Relaxed surfaces of AlV5Mo4 (C2/m)

Miller indices refer to the conventional cell with roughly a = 9.2 Å, b = 4.3 Å, c = 7.5 Å, beta = 105.8°. A slab's termination, or an adsorbate's site, needn't be the most stable one. Unless it was free, the lattice is the bulk crystal's, which may come from another functional.

A (311) slab (5 Al, 20 Mo and 25 V atoms), relaxed in r2SCAN+rVV10:
50
Lattice="7.8877 0 0 2.2422 8.4262 0 0 0 23.2887" pbc="T T F"
Al 3.523 1.244 7.323
Mo 3.699 7.865 7.321
V 6.301 0.475 7.418
Mo 5.583 3.057 7.414
Mo 2.559 3.873 7.446
V 7.569 4.601 7.449
Mo 6.622 7.051 7.401
V 0.619 2.03 7.538
V 4.649 5.459 7.472
V 1.713 6.396 7.47
Mo 8.054 6.741 9.429
V 5.069 7.632 9.411
Al 0.012 0.002 9.516
V 5.032 0.803 9.547
Mo 6.992 2.538 9.488
V 4.061 3.349 9.454
V 1.134 4.22 9.495
V 6.059 5.077 9.527
Mo 3.134 5.902 9.516
Mo 2.054 1.7 9.551
Mo 3.486 1.293 11.643
V 0.562 2.091 11.634
V 5.505 2.959 11.644
Mo 7.524 4.625 11.646
Mo 4.575 5.462 11.586
V 9.49 6.383 11.573
Al 6.626 7.172 11.644
Mo 6.435 0.456 11.702
V 2.56 3.827 11.655
V 3.762 7.961 11.716
Mo 8.956 4.218 13.738
V 5.978 5.115 13.742
Mo 7.876 0.016 13.773
V 4.951 0.841 13.762
V 1.988 1.698 13.794
V 6.949 2.568 13.835
Mo 4.018 3.38 13.8
Al 3.11 5.916 13.772
V 8.183 6.712 13.877
Mo 5.198 7.603 13.86
V 6.36 0.459 15.816
V 3.441 1.317 15.84
Mo 0.563 2.045 15.842
V 2.503 3.887 15.751
V 3.651 7.948 15.819
Mo 5.427 2.861 15.874
V 4.708 5.443 15.871
Mo 6.63 7.293 15.888
Al 7.487 4.674 15.965
Mo 9.553 6.479 15.968

A (11-3) slab (5 Al, 20 Mo and 25 V atoms), relaxed in r2SCAN+rVV10:
50
Lattice="5.0364 0 0 -2.427 12.9509 0 0 0 23.3601" pbc="T T F"
Al 1.411 6.427 7.269
Mo 1.061 9.132 7.316
V 2.379 1.247 7.393
Mo -0.435 2.492 7.372
Mo 1.791 3.696 7.365
V 4.044 4.984 7.444
Mo -1.815 10.364 7.356
V 0.457 11.566 7.436
V -1.227 7.882 7.497
V -2.33 12.908 7.466
V 0.517 4.433 9.436
V 2.262 8.346 9.446
Mo 3.763 0.585 9.514
V 1.006 1.864 9.531
V 3.271 3.149 9.521
Mo 2.818 5.729 9.491
Mo 0.011 7.017 9.51
Al -0.402 9.639 9.518
V 1.927 10.959 9.541
Mo -0.878 12.255 9.499
Mo -0.291 2.546 11.648
V 0.397 11.519 11.645
V 2.506 1.242 11.715
Mo 1.925 3.822 11.654
V -0.833 5.078 11.709
V 1.451 6.38 11.68
V -1.301 7.683 11.651
Mo 0.978 8.938 11.706
Mo -1.842 10.215 11.712
Al -2.28 12.856 11.68
V 0.976 1.802 13.819
Al 3.305 3.122 13.842
Mo 2.891 5.744 13.85
V -0.369 9.612 13.839
V 1.897 10.896 13.829
Mo -0.86 12.175 13.846
Mo 3.781 0.505 13.861
V 0.641 4.414 13.914
Mo 0.084 7.032 13.87
V 2.386 8.327 13.924
V 2.446 1.194 15.924
V -0.906 4.878 15.863
V -1.141 7.777 15.916
V -2.231 12.803 15.894
Mo -0.319 2.396 16.004
Mo 1.842 3.629 16.044
Mo 1.112 9.064 15.995
Mo -1.699 10.269 15.988
V 0.523 11.513 15.967
Al 1.492 6.333 16.091

A (010) slab (5 Al, 20 Mo and 25 V atoms), relaxed in r2SCAN+rVV10:
50
Lattice="7.5897 0 0 2.6224 8.727 0 0 0 23.1649" pbc="T T F"
Al 0 0 7.189
Mo 2.643 3.433 7.303
Mo 7.569 5.294 7.303
Mo 2.617 0.904 7.375
V 5.161 1.688 7.356
V 7.769 2.78 7.447
V 5.106 4.363 7.439
V 2.443 5.947 7.447
V 5.051 7.039 7.356
Mo 7.595 7.823 7.375
V 3.795 0 9.43
Mo 6.304 0.934 9.419
V 1.286 1.68 9.411
V 3.798 2.613 9.427
Mo 6.37 3.506 9.44
Mo 3.842 5.221 9.44
V 6.414 6.114 9.427
V 8.926 7.047 9.411
Mo 3.908 7.793 9.419
Al 1.311 4.363 9.46
Al 0 0 11.582
Mo 2.553 0.854 11.582
V 5.141 1.734 11.582
V 7.679 2.717 11.582
Mo 2.607 3.411 11.582
V 5.106 4.363 11.582
Mo 7.605 5.316 11.582
V 2.533 6.01 11.582
V 5.071 6.993 11.582
Mo 7.659 7.873 11.582
V 3.795 0 13.735
Mo 6.304 0.934 13.746
V 3.798 2.613 13.738
Mo 6.37 3.506 13.725
Al 1.311 4.363 13.705
Mo 3.842 5.221 13.725
V 6.414 6.114 13.738
Mo 3.908 7.793 13.746
V 1.286 1.68 13.754
V 8.926 7.047 13.754
V 7.769 2.78 15.718
V 5.106 4.363 15.726
V 2.443 5.947 15.718
Mo 2.617 0.904 15.79
V 5.161 1.688 15.808
V 5.051 7.039 15.808
Mo 7.595 7.823 15.79
Mo 2.643 3.433 15.862
Mo 7.569 5.294 15.862
Al 0 0 15.976

A (20-1) slab (3 Al, 12 Mo and 15 V atoms), relaxed in r2SCAN+rVV10 with the first 10 atoms held:
30
Lattice="4.2924 0 0 2.1462 7.6459 0 0 0 25.5674" pbc="T T F"
Mo 2.146 1.598 11.621
V 4.292 3.033 11.646
Al 0 0 11.674
V 2.146 4.613 11.701
Mo 4.292 6.048 11.726
V 2.146 0.089 13.733
Mo 4.292 1.605 13.83
V 2.146 3.116 13.839
Mo 4.292 4.628 13.849
V 2.146 6.143 13.946
Al 2.146 1.405 7.318
Mo 4.292 3.073 7.343
V 2.146 4.453 7.441
Mo 2.146 7.43 7.433
V 4.292 6.02 7.495
V 4.292 1.503 9.313
Mo 2.146 3.019 9.509
V 4.292 4.534 9.516
Mo 2.146 6.05 9.523
V 4.292 7.559 9.603
Mo 4.292 0.162 15.98
V 2.146 1.595 16.019
V 4.293 3.182 16.026
Al 4.292 6.248 15.986
Mo 2.147 4.636 16.068
V 2.146 6.285 17.959
V 4.292 1.682 18.061
V 4.293 4.611 18.115
Mo 2.146 0.146 18.171
Mo 2.147 3.152 18.166

A (11-2) slab (8 Al, 32 Mo and 40 V atoms), relaxed in r2SCAN+rVV10:
80
Lattice="9.9958 0 0 0.6025 10.0548 0 0 0 25.8952" pbc="T T F"
V 6.973 8.344 7.585
V 7.722 1.042 7.833
V 8.053 6.05 7.78
Mo 9.368 8.76 7.955
Mo 9.113 3.772 8.055
Mo 10.067 1.457 8.169
Mo 0.444 6.472 8.166
V 1.507 4.161 8.498
V 1.81 9.172 8.524
Al 2.726 1.644 8.644
Al 3.068 6.704 8.615
V 4.189 4.215 9.118
V 4.522 9.239 9.104
Mo 5.336 1.881 9.201
Mo 5.672 6.925 9.214
Mo 6.73 4.637 9.485
Mo 7.058 9.69 9.576
V 7.84 2.312 9.896
V 8.173 7.301 9.89
V 9.294 4.994 10.184
V 9.584 10.036 10.183
V 0.415 2.673 10.385
V 0.724 7.7 10.376
Mo 1.509 0.329 10.694
Mo 1.827 5.357 10.681
Mo 2.938 3.042 10.965
Mo 3.227 8.084 10.958
V 4.093 0.746 11.179
V 4.385 5.741 11.159
Al 5.537 3.317 11.485
Al 5.827 8.341 11.53
V 6.961 5.894 11.848
V 6.665 0.895 11.876
Mo 8.121 3.613 12.118
Mo 8.43 8.621 12.111
Mo 9.227 1.317 12.404
Mo 9.532 6.331 12.401
V 0.623 3.997 12.714
V 0.922 9.019 12.707
V 2.071 6.683 12.941
V 1.757 1.65 12.954
V 3.206 4.337 13.181
V 3.509 9.369 13.188
Mo 4.292 2.003 13.494
Mo 4.598 7.017 13.491
Mo 5.704 4.721 13.777
Mo 5.997 9.768 13.785
V 6.863 2.44 14.047
V 7.16 7.439 14.02
Al 8.288 5.017 14.41
Al 8.6 10.048 14.366
V 9.439 2.593 14.736
V 9.732 7.588 14.716
Mo 0.602 0.25 14.937
Mo 0.891 5.292 14.93
Mo 2.001 2.977 15.214
Mo 2.319 8.005 15.201
V 3.105 0.634 15.519
V 3.414 5.661 15.51
V 4.531 3.34 15.711
V 4.843 8.352 15.713
V 5.651 1.033 16.005
V 5.985 6.022 15.999
Mo 7.369 8.699 16.319
Mo 7.095 3.697 16.411
Mo 8.153 1.409 16.681
Mo 8.489 6.453 16.694
V 9.635 4.119 16.777
V 9.905 9.149 16.792
Al 0.761 1.63 17.28
Al 1.103 6.69 17.252
V 2.321 4.173 17.397
V 2.622 9.217 17.371
Mo 3.385 1.862 17.729
Mo 3.757 6.877 17.726
Mo 4.712 4.562 17.84
Mo 5.059 9.629 17.941
V 5.772 2.284 18.115
V 6.102 7.292 18.062
V 7.454 10.045 18.31

A (31-1) slab (5 Al, 20 Mo and 25 V atoms), relaxed in r2SCAN+rVV10:
50
Lattice="7.8877 0 0 3.1221 7.3019 0 0 0 26.448" pbc="T T F"
Mo 1.348 0.944 7.473
Mo 6.525 4.371 7.502
V 1.645 3.743 7.946
V 3.97 0.034 8.002
Al 10.156 6.8 8.257
V 4.745 3.18 8.44
V 5.075 6.099 8.725
V 7.582 2.392 8.762
Mo 8.039 5.347 9.191
Mo 2.619 1.774 9.287
Mo 5.546 1.131 9.75
Mo 3.114 4.705 9.747
V 0.612 0.415 10.332
V 6.078 4.083 10.293
V 9.015 3.397 10.779
Al 6.642 7.031 10.773
V 9.494 6.381 11.16
V 4.077 2.7 11.279
Mo 6.987 2.042 11.745
Mo 4.551 5.651 11.695
Mo 7.525 4.992 12.244
Mo 2.062 1.414 12.279
V 2.564 4.369 12.73
V 5.041 0.681 12.817
Al 0 0 13.224
V 5.505 3.651 13.224
V 5.969 6.621 13.631
V 8.446 2.933 13.718
Mo 3.485 2.31 14.204
Mo 8.948 5.888 14.169
Mo 4.023 5.26 14.703
Mo 6.459 1.651 14.753
V 6.933 4.602 15.169
V 1.515 0.921 15.288
Al 4.368 0.271 15.675
V 1.995 3.905 15.669
V 10.398 6.887 16.117
V 4.931 3.219 16.155
Mo 7.895 2.597 16.701
Mo 5.464 6.171 16.699
Mo 8.391 5.528 17.161
Mo 2.971 1.955 17.257
V 5.935 1.203 17.723
V 3.428 4.91 17.686
V 6.265 4.122 18.008
Al 0.854 0.501 18.191
V 7.04 7.268 18.446
V 9.365 3.559 18.502
Mo 4.485 2.931 18.946
Mo 9.662 6.358 18.975

A (001) slab (2 Al, 8 Mo and 10 V atoms), relaxed in r2SCAN+rVV10 with the first 8 atoms held:
20
Lattice="4.2924 0 0 -2.1462 4.5562 0 0 0 28.3936" pbc="T T F"
V 2.146 1.405 11.684
Mo 2.146 3.924 12.364
Mo 0 1.827 13.056
V 0 4.302 13.835
Al 2.146 2.372 14.559
V 0 0.442 15.282
Mo 0 2.917 16.061
Mo 2.146 0.82 16.753
Al 2.146 4.533 7.385
V 0 2.622 8.172
Mo 2.146 0.549 8.743
Mo 2.146 2.988 9.504
V 0 0.957 10.174
V 0 3.442 10.938
V 2.146 3.354 17.443
V 0 1.333 18.184
V 0 3.852 18.942
Mo 2.146 1.864 19.623
Mo 2.146 4.425 20.243
V 0 2.354 20.843

A (11-4) slab (6 Al, 24 Mo and 30 V atoms), relaxed in r2SCAN+rVV10 with the first 23 atoms held:
60
Lattice="5.0364 0 0 0.7802 16.3111 0 0 0 24.8136" pbc="T T F"
V 3.754 8.277 10.602
Al 1.378 6.953 10.751
V 4.038 5.628 10.9
Mo 1.799 4.337 11.127
Mo 4.611 3.09 11.28
V 2.332 1.826 11.411
V 0.073 0.535 11.616
V 3.631 15.555 11.822
Mo 1.352 14.291 11.952
Mo 4.164 13.045 12.105
V 1.925 11.753 12.332
Al 4.585 10.429 12.481
V 2.209 9.104 12.63
Mo 5.007 7.813 12.858
Mo 2.782 6.567 13.01
V 0.503 5.302 13.141
V 3.281 4.012 13.347
V 1.022 2.721 13.552
Mo 3.779 1.456 13.683
Mo 1.555 0.21 13.835
V 5.132 15.23 14.063
Al 2.756 13.905 14.212
V 5.416 12.581 14.361
Al 0.804 16.161 7.387
Mo 1.234 13.578 7.736
V 3.47 14.849 7.687
Mo 4.036 12.397 7.875
V 1.797 11.159 8.057
V 4.54 9.904 8.295
V 2.277 8.588 8.43
Mo 5.029 7.373 8.519
Mo 2.863 6.165 8.657
Al 3.202 3.514 8.96
V 0.569 4.931 9.002
V 0.785 2.111 9.246
Mo 3.61 0.872 9.337
Mo 2.207 15.922 9.574
V 4.952 14.606 9.699
V 2.674 13.342 9.937
V 5.448 12.066 10.107
Mo 3.171 10.804 10.249
Mo 0.949 9.542 10.398
Mo 3.176 11.318 14.568
Mo 0.951 10.054 14.716
V 3.706 8.797 14.845
V 1.45 7.51 15.024
V 4.205 6.249 15.243
Mo 1.945 4.925 15.447
Mo 4.781 3.709 15.573
V 2.567 2.396 15.674
Al 0.143 1.053 16.001
V 3.566 15.925 15.956
Mo 1.268 14.698 16.31
Mo 4.138 13.491 16.446
V 1.846 12.277 16.531
V 4.598 10.965 16.663
V 2.284 9.671 16.906
Mo 5.06 8.46 17.072
V 0.491 6.065 17.223
Mo 2.789 7.272 17.155

A (11-2) slab (4 Al, 16 Mo and 20 V atoms), relaxed in r2SCAN+rVV10 with the first 16 atoms held:
40
Lattice="5.0364 0 0 -0.5978 9.9779 0 0 0 25.6402" pbc="T T F"
Mo 4.611 1.515 10.69
Mo 1.799 2.737 10.979
V 4.038 4.027 11.214
Al 1.378 5.321 11.533
V 3.754 6.614 11.853
Mo 0.957 7.904 12.088
Mo 3.181 9.126 12.377
V 1.022 0.38 12.693
V 3.281 1.662 12.948
V 0.503 2.944 13.203
Mo 2.782 4.175 13.518
Mo -0.03 5.397 13.808
V 2.209 6.687 14.042
Al -0.451 7.981 14.362
V 1.925 9.275 14.682
Mo 4.762 0.587 14.916
V 1.281 6.452 7.561
V 3.572 7.676 7.761
Mo 0.768 8.837 7.943
Mo 3.584 0.048 8.143
V 0.801 1.268 8.521
Al 3.202 2.648 8.64
V 0.56 3.978 9.116
Mo 2.771 5.233 9.189
Mo -0.029 6.463 9.564
V 2.268 7.715 9.877
V -0.521 8.984 10.168
V 2.333 0.262 10.363
Mo 1.958 1.831 15.213
V 4.228 3.061 15.523
V 1.431 4.336 15.74
V 3.692 5.608 16.023
Mo 0.945 6.879 16.395
Mo 3.104 8.067 16.64
V 0.37 9.38 16.752
Al 3.385 0.687 17.25
V 0.753 2.075 17.401
Mo 2.996 3.324 17.729
Mo 0.208 4.435 17.862
V 2.467 5.649 18.059

A (313) slab (7 Al, 28 Mo and 35 V atoms), relaxed in r2SCAN+rVV10:
70
Lattice="7.8877 0 0 1.3623 11.7417 0 0 0 26.1381" pbc="T T F"
V 6.719 10.603 7.56
Mo 3.757 11.538 7.809
Mo 7.245 0.356 8.048
V 4.4 1.102 8.236
Al 6.144 7.804 8.538
V 1.492 1.886 8.586
V 6.453 2.734 8.894
V 3.263 8.59 8.981
Mo 3.483 3.388 9.051
Mo 0.555 4.17 9.246
Mo 8.17 9.397 9.157
Mo 5.222 10.189 9.451
V 5.455 5.123 9.636
V 2.313 10.942 9.723
Al 2.63 5.816 9.899
V 5.884 0.011 10.08
V 7.625 6.482 10.32
V 2.942 0.796 10.416
Mo 4.653 7.423 10.638
Mo 7.889 1.546 10.658
Mo 4.926 2.366 10.867
Mo 1.746 8.205 10.899
V 1.947 3.19 11.148
V 6.727 8.97 11.221
Al 7.01 3.913 11.5
V 3.747 9.77 11.581
V 4.146 4.646 11.83
V 8.696 10.557 11.896
Mo 1.17 5.47 12.156
Mo 5.77 11.319 12.198
Mo 1.455 0.375 12.442
Mo 6.111 6.26 12.431
V 6.371 1.234 12.735
V 3.175 7.012 12.743
Al 3.504 1.947 13.069
V 8.129 7.818 13.069
V 0.637 2.66 13.403
V 5.195 8.624 13.395
Mo 5.552 3.519 13.697
Mo 2.259 9.377 13.707
Mo 2.6 4.317 13.94
Mo 7.2 10.166 13.982
V 7.562 5.08 14.242
V 4.224 10.99 14.308
V 4.623 5.866 14.557
Al 1.36 11.723 14.638
V 1.643 6.666 14.917
V 5.061 0.705 14.99
Mo 6.624 7.431 15.239
Mo 2.082 1.529 15.271
Mo 7.007 2.348 15.48
Mo 3.717 8.213 15.5
V 4.066 3.099 15.722
V 8.633 9.154 15.818
V 1.124 3.884 16.058
Al 5.74 9.82 16.24
V 6.057 4.694 16.415
V 2.915 10.513 16.502
Mo 3.148 5.447 16.687
Mo 7.815 11.466 16.892
Mo 8.088 6.239 16.981
Mo 3.525 0.507 17.087
V 0.555 1.161 17.244
V 5.107 7.046 17.157
V 5.516 2.009 17.552
Al 2.226 7.832 17.6
V 2.608 2.793 17.902
Mo 7.65 3.538 18.09
Mo 4.613 4.098 18.329
V 1.651 5.033 18.578

A (110) slab (6 Al, 24 Mo and 30 V atoms), relaxed in r2SCAN+rVV10:
60
Lattice="5.0364 0 0 1.0846 14.656 0 0 0 26.1352" pbc="T T F"
Al 0.023 0.062 7.374
Mo 2.409 12.318 7.822
Mo 4.368 4.939 7.88
V 0.673 2.822 8.155
V 3.822 10.266 8.222
V 2.386 0.517 8.562
V 5.311 7.803 8.647
Mo 4.697 12.94 8.745
Mo 1.576 5.606 8.768
V 3.131 3.445 9.283
V 1.164 10.735 9.277
Mo 2.556 8.531 9.524
Mo 4.577 1.252 9.614
V 1.969 13.534 9.893
V 3.899 6.223 9.953
V 0.353 4.05 10.388
V 3.415 11.325 10.36
Mo 4.822 9.062 10.726
Mo 1.782 1.75 10.759
Al 1.22 6.844 11.142
Al 4.297 14.145 11.121
Mo 5.712 11.895 11.526
Mo 2.617 4.591 11.553
V 4.067 2.31 11.925
V 2.088 9.602 11.892
V 0.565 0.08 12.338
V 3.578 7.431 12.37
Mo 4.85 5.141 12.676
Mo 2.912 12.429 12.657
V 1.305 2.924 13.068
V 4.365 10.252 13.068
Mo 2.796 0.708 13.459
Mo 0.782 8.076 13.478
V 2.044 5.768 13.797
V 5.152 13.073 13.765
V 3.579 3.538 14.21
V 1.606 10.902 14.243
Mo 5.029 1.258 14.582
Mo 3.018 8.61 14.609
Al 4.433 6.359 15.014
Al 2.474 13.66 14.993
Mo 0.827 4.098 15.376
Mo 3.909 11.442 15.409
V 2.256 1.799 15.748
V 5.316 9.18 15.776
V 1.725 6.97 16.242
V 4.831 14.281 16.182
Mo 3.069 4.596 16.521
Mo 1.138 11.974 16.612
V 4.515 2.404 16.852
V 2.53 9.77 16.859
Mo 1.033 0.242 17.367
Mo 4.033 7.564 17.39
V 3.419 12.701 17.489
V 5.26 5.332 17.573
V 4.908 10.238 17.913
V 1.936 3.026 17.98
Mo 3.278 0.909 18.255
Mo 1.285 8.187 18.313
Al 2.587 5.787 18.761

A (21-1) slab (7 Al, 28 Mo and 35 V atoms), relaxed in r2SCAN+rVV10:
70
Lattice="8.7194 0 0 -2.2106 10.6945 0 0 0 23.8769" pbc="T T F"
Al 2.148 4.234 7.354
V 0.086 6.71 7.433
Mo 6.577 8.377 7.449
Mo 1.994 8.654 7.392
Mo 0.329 10.66 7.447
Mo 3.83 10.682 7.406
V 4.191 1.992 7.457
V -0.051 2.341 7.473
V 6.464 4.127 7.571
V 4.29 6.552 7.593
Mo 4.367 4.242 8.813
Mo -0.084 4.296 8.814
Mo 6.487 6.433 8.837
Mo 2.115 6.499 8.841
Al 6.46 10.69 8.822
V 2.104 2.049 8.909
V 6.518 2.057 8.851
V -0.125 8.611 8.923
V 4.395 8.69 8.85
V 4.318 0.01 9.051
V 2.162 4.351 10.296
Mo -0.068 2.189 10.372
Mo 4.334 2.18 10.432
V 6.461 4.273 10.399
V -0.042 6.414 10.392
Al 4.296 6.437 10.398
Mo 6.492 0.016 10.474
V 2.15 8.533 10.452
V 6.44 8.528 10.488
Mo -0.07 10.651 10.479
V 8.694 0.09 11.894
Al 2.113 2.16 11.938
V 6.473 2.16 11.938
V -0.03 4.268 11.877
Mo 2.087 6.442 11.916
Mo 6.49 6.375 11.938
Mo 4.245 8.638 11.938
V 4.256 0.051 12
V 4.251 4.229 11.983
Mo -0.072 8.572 11.961
Mo -0.108 2.139 13.445
Mo 6.454 4.303 13.403
Mo 2.085 4.363 13.398
V -0.135 6.48 13.425
V 4.295 6.485 13.389
V 6.484 0.046 13.477
Mo 4.294 2.13 13.505
V 2.057 8.6 13.485
Al 6.439 8.577 13.479
V -0.147 10.663 13.581
V -0.092 4.309 14.826
V 2.122 2.27 14.968
V 6.427 2.262 15.026
V 6.34 6.324 15.026
V 2.141 6.403 14.954
Mo -0.099 8.515 15.036
Mo 4.248 8.58 15.04
Mo 4.311 0.024 15.063
Mo 8.578 0.078 15.064
Al 4.275 4.324 15.055
V 6.482 0.193 16.306
V 6.445 8.462 16.284
V 4.277 1.978 16.404
V 0.035 2.328 16.42
Mo 1.687 4.354 16.43
Mo 4.158 6.637 16.428
V 1.93 8.303 16.444
Al 2.078 0.085 16.523
Mo 6.905 4.332 16.471
Mo 0.022 6.36 16.485

A (51-2) slab (7 Al, 28 Mo and 35 V atoms), relaxed in r2SCAN+rVV10 with the first 26 atoms held:
70
Lattice="7.9414 0 0 3.6803 10.8517 0 0 0 25.9725" pbc="T T F"
V 8.542 8.319 10.942
V 8.228 3.255 11.185
Mo 3.503 9.098 11.194
V 3.201 4.047 11.414
V 6.115 4.84 11.643
Mo 6.579 9.848 11.634
V 9.482 10.627 11.886
Mo 9.107 5.564 12.084
Al 0.781 0.516 12.239
Mo 4.076 6.32 12.393
V 3.701 1.257 12.591
Mo 6.604 2.036 12.843
V 7.068 7.044 12.835
V 9.982 7.836 13.063
Mo 1.739 2.786 13.284
V 4.955 8.629 13.292
V 4.642 3.565 13.536
Mo 7.947 9.353 13.734
Al 7.562 4.305 13.888
Mo 10.858 10.109 14.043
V 2.541 5.046 14.241
Mo 5.444 5.825 14.493
V 5.908 10.833 14.484
V 5.142 0.774 14.713
V 8.056 1.567 14.942
Mo 8.52 6.575 14.933
Al 3.792 10.709 7.354
Mo 3.154 5.81 7.656
V 2.841 0.618 7.873
V 6.181 6.656 8.044
Mo 5.718 1.227 8.061
Mo 1.004 2.135 8.294
V 9.202 7.242 8.29
V 4.091 8.063 8.426
V 3.876 2.937 8.631
Mo 7.142 8.819 8.742
Al 6.795 3.722 8.869
Mo 10.048 9.532 9.042
V 1.774 4.55 9.251
Mo 4.656 5.316 9.506
V 5.126 10.275 9.551
V 4.325 0.235 9.805
V 7.263 1.075 9.943
Mo 7.709 6.054 9.906
V 2.671 6.841 10.277
Mo 2.29 1.792 10.422
Al 5.627 7.577 10.605
Mo 5.226 2.54 10.735
V 3.5 7.351 15.18
Mo 3.126 2.285 15.385
Al 6.398 8.097 15.517
Mo 6.058 3.03 15.708
V 9.358 8.828 15.844
V 9.038 3.742 16.149
Mo 4.318 9.628 16.213
V 4.025 4.601 16.314
V 6.914 5.39 16.62
Mo 7.379 10.367 16.61
V 6.59 0.291 16.899
Mo 9.875 6.118 17.075
Al 1.559 1.103 17.254
Mo 4.904 6.861 17.386
V 4.468 1.907 17.498
V 7.932 7.671 17.7
Mo 7.338 2.733 17.763
V 10.771 8.408 17.822
Mo 2.633 3.65 18.013
V 5.855 9.022 18.074
V 5.41 4.189 18.23
Mo 8.881 9.82 18.476

A (312) slab (6 Al, 24 Mo and 30 V atoms), relaxed in r2SCAN+rVV10 with the first 22 atoms held:
60
Lattice="7.8877 0 0 -2.1416 9.9139 0 0 0 25.2412" pbc="T T F"
V 1.605 5.783 10.68
Al -1.262 6.542 10.926
V 3.759 7.3 11.172
Mo 0.805 8.184 11.365
Mo 5.73 9.012 11.489
V 2.801 9.799 11.642
V 2.001 0.742 11.835
V 6.947 1.598 12.027
Mo 4.019 2.385 12.18
Mo 1.055 3.213 12.305
V 5.989 4.097 12.498
Al 3.122 4.855 12.744
V 0.256 5.614 12.99
Mo 5.189 6.497 13.183
Mo 2.226 7.326 13.307
V -0.703 8.113 13.46
V 4.243 8.969 13.653
V 1.302 9.826 13.845
Mo 0.515 0.699 13.998
Mo 5.439 1.527 14.122
V 2.485 2.411 14.315
Al -0.382 3.169 14.562
Al 0.003 0.034 7.424
V 5.076 0.93 7.715
Mo 2.048 1.788 7.848
Mo 6.921 2.513 7.93
V 4.066 3.298 8.119
V 1.144 4.099 8.312
V 6.084 4.989 8.49
Mo 3.108 5.66 8.559
Mo 0.183 6.468 8.658
V 5.095 7.471 8.905
Al 2.247 8.184 9.069
V -0.658 8.883 9.377
Mo 4.267 9.881 9.533
Mo 3.483 0.8 9.639
V 0.586 1.608 9.807
V 5.512 2.463 10.043
V 2.562 3.295 10.242
Mo -0.373 4.088 10.386
Mo 4.551 4.928 10.503
V 4.682 3.919 14.804
Mo 1.7 4.782 14.984
Mo 6.626 5.617 15.096
V 3.701 6.42 15.241
V 0.748 7.251 15.461
V 5.673 8.101 15.674
Mo 2.772 8.915 15.849
Mo -0.198 9.73 16.003
V 6.934 0.83 16.093
Al 3.978 1.505 16.424
V 1.182 2.284 16.554
Mo 6.069 3.213 16.81
Mo 3.15 4.039 16.913
V 0.17 4.703 16.979
V 5.106 5.607 17.164
V 2.238 6.455 17.384
Mo -0.625 7.213 17.478
Mo 4.219 7.867 17.632
V 1.256 8.807 17.759

A (310) slab (5 Al, 20 Mo and 25 V atoms), relaxed in r2SCAN+rVV10 with the first 19 atoms held:
50
Lattice="7.5897 0 0 1.3112 7.7779 0 0 0 26.3267" pbc="T T F"
V 5.115 4.537 11.068
V 3.795 1.777 11.316
V 3.786 6.794 11.564
Mo 2.548 4.033 11.812
Mo 1.282 1.241 12.106
V 1.248 6.25 12.367
Al 7.59 3.553 12.52
V 6.341 0.857 12.673
Mo 6.308 5.866 12.934
Mo 5.041 3.074 13.228
V 3.803 0.313 13.476
V 3.795 5.33 13.724
V 2.475 2.569 13.972
Mo 2.548 7.586 14.221
Mo 1.282 4.794 14.514
V 7.527 2.025 14.775
Al 7.59 7.107 14.928
V 6.341 4.41 15.082
Mo 4.996 1.641 15.342
Mo 2.588 1.812 7.446
Al 1.293 4.191 7.71
V 2.378 7.114 7.725
V 7.708 1.558 7.966
Mo 7.58 6.535 8.137
Mo 6.263 3.79 8.428
V 5.135 0.964 8.713
V 5.134 5.899 8.961
V 3.758 3.218 9.118
Mo 2.529 0.476 9.414
Mo 2.58 5.497 9.643
V 1.254 2.703 9.93
Al 7.566 0.001 10.137
V 7.647 5.116 10.237
Mo 6.307 2.331 10.502
Mo 6.345 7.294 10.806
Mo 5.055 6.611 15.676
V 3.818 3.854 15.906
V 2.495 1.092 16.128
V 2.503 6.089 16.335
Mo 1.23 3.319 16.628
Mo 7.559 0.544 16.968
V 7.537 5.549 17.196
Al 6.256 2.895 17.384
V 4.96 0.178 17.484
Mo 4.921 5.204 17.835
Mo 3.635 2.319 18.025
V 3.729 7.372 18.229
V 2.518 4.662 18.306
V 1.278 1.847 18.604
Mo 1.324 6.74 18.832

A (22-1) slab (6 Al, 24 Mo and 30 V atoms), relaxed in r2SCAN+rVV10 with the first 20 atoms held:
60
Lattice="5.0364 0 0 -0.7446 14.6772 0 0 0 25.2275" pbc="T T F"
V 0.356 4.702 11.147
Mo 2.884 13.424 11.136
Mo 4.615 1.788 11.183
Al 1.231 7.606 11.159
V 2.106 10.51 11.172
Mo 1.803 2.617 12.125
Mo 2.635 5.523 12.117
V 4.365 11.409 12.121
V 0.087 14.341 12.074
V 3.607 8.477 12.168
Al 3.207 0.535 13.082
V 4.082 3.439 13.095
Mo -0.177 6.353 13.059
Mo 0.81 9.394 13.106
V 1.588 12.308 13.07
V 1.305 4.338 14.044
V 2.062 7.27 13.997
Mo 3.035 10.224 14.048
Mo 3.867 13.129 14.04
V 0.547 1.406 14.091
Al 3.077 7.057 7.36
Mo -0.282 12.705 7.413
Mo 1.504 1.226 7.452
V 2.301 4.115 7.497
V 3.993 9.9 7.475
Mo 3.596 2.086 8.228
Mo 4.472 4.971 8.31
V 0.363 7.928 8.323
V 1.064 10.852 8.297
V 1.762 13.819 8.271
V 0.926 2.871 9.211
Mo 1.674 5.795 9.199
Mo 2.617 8.871 9.201
V 3.443 11.768 9.174
Al 4.272 14.653 9.235
V 3.92 6.717 10.132
V 2.355 0.858 10.227
V 3.155 3.781 10.209
Mo -0.181 9.669 10.202
Mo 0.657 12.589 10.204
Mo 2.754 2.325 15.037
V 3.554 5.262 15.014
Al 4.419 8.15 15
V 0.231 11.05 15.033
Mo 1.052 13.97 15.02
V 4.05 0.23 15.979
Mo -0.003 3.156 15.986
Mo 0.797 6.075 15.999
V 1.725 9.042 16.019
V 2.526 11.948 15.954
V -0.116 12.905 16.949
V 2.322 3.914 16.971
Mo 3.07 6.879 16.95
Mo 4.032 9.965 17
Al 1.404 1.039 17.058
V 0.214 7.884 17.585
V 3.86 2.003 17.715
V 4.457 4.823 17.678
Mo 1.209 10.859 17.724
Mo 2.303 13.501 17.709
